Orthorhombic CsRbBr2F2 from first principles

This crystal was derived from RbClF (I4/mmm; itself a constructed crystal) by replacing Cl by Br, then replacing 50% of the Rb by Cs in an ordered pattern.

How was it computed?
The geometry is from HSE06 (our DFT code, 420 eV cutoff) under symmetry constraints. Values from r2SCAN (our DFT code) and the machine-learned potential SevenNet-l3i5 follow a separate relaxation.

Computing times, on virtual CPUs of a shared AMD EPYC server
Method | k-points | One run
HSE06 (our DFT code) | 4×4×4 | 51 s on 4 CPUs
r2SCAN (our DFT code) | 4×4×4 | 50 s on 1 CPU
LAK (VASP) | 4×4×4 | not given
HLE17 (VASP) | 4×4×4 | not given
RS-DDH (VASP) | 2×2×2 | not given
SevenNet-l3i5 | n/a | under 1 s on 1 CPU
One run is the wall time to compute the 12-atom cell from scratch, at fixed geometry with those k-points, plus any analysis of its bands, orbitals and charges, which differs between methods. One run of RS-DDH (VASP) leaves out the run for its permittivity.

The formation energy's elemental references include the Br2 molecule.

Where are the atoms?
data_CsRbBr2F2
_symmetry_space_group_name_H-M 'Cmcm'
_symmetry_Int_Tables_number 63
_cell_length_a 5.979
_cell_length_b 19.988
_cell_length_c 5.992
_cell_angle_alpha 90
_cell_angle_beta 90
_cell_angle_gamma 90
loop_
_atom_site_label
_atom_site_fract_x
_atom_site_fract_y
_atom_site_fract_z
F1 0 0.0699 0.25
F2 0 0.4388 0.25
Br1 0 0.1922 0.25
Br2 0 0.3095 0.25
Cs1 0 0.0785 0.75
Rb1 0 0.5759 0.25

What does the calculation predict?
Method | Band gap (eV) | Formation energy (eV/atom) | Volume per atom (Å³) | Bulk modulus (GPa)
HSE06 | 3.85 | −1.867 | 29.84 | 18
r2SCAN | 2.75 | −2.018 | 28.96 | 21
SevenNet-l3i5 | n/a | −1.884 | 30.80 | 15

In HSE06 the gap is indirect. The hybrid RS-DDH in the program VASP disagrees on the band gap, giving 5.60 eV. Local-orbital LDA in the program SIESTA disagrees on the volume per atom, giving 26.15 Å³.

What is known of its stability?
At 0 K, PBEsol in our DFT code finds no imaginary vibration at the zone centre. Its HSE06 energy of mixing from RbBrF and CsBrF in the I4/mmm structure is +6 meV/atom.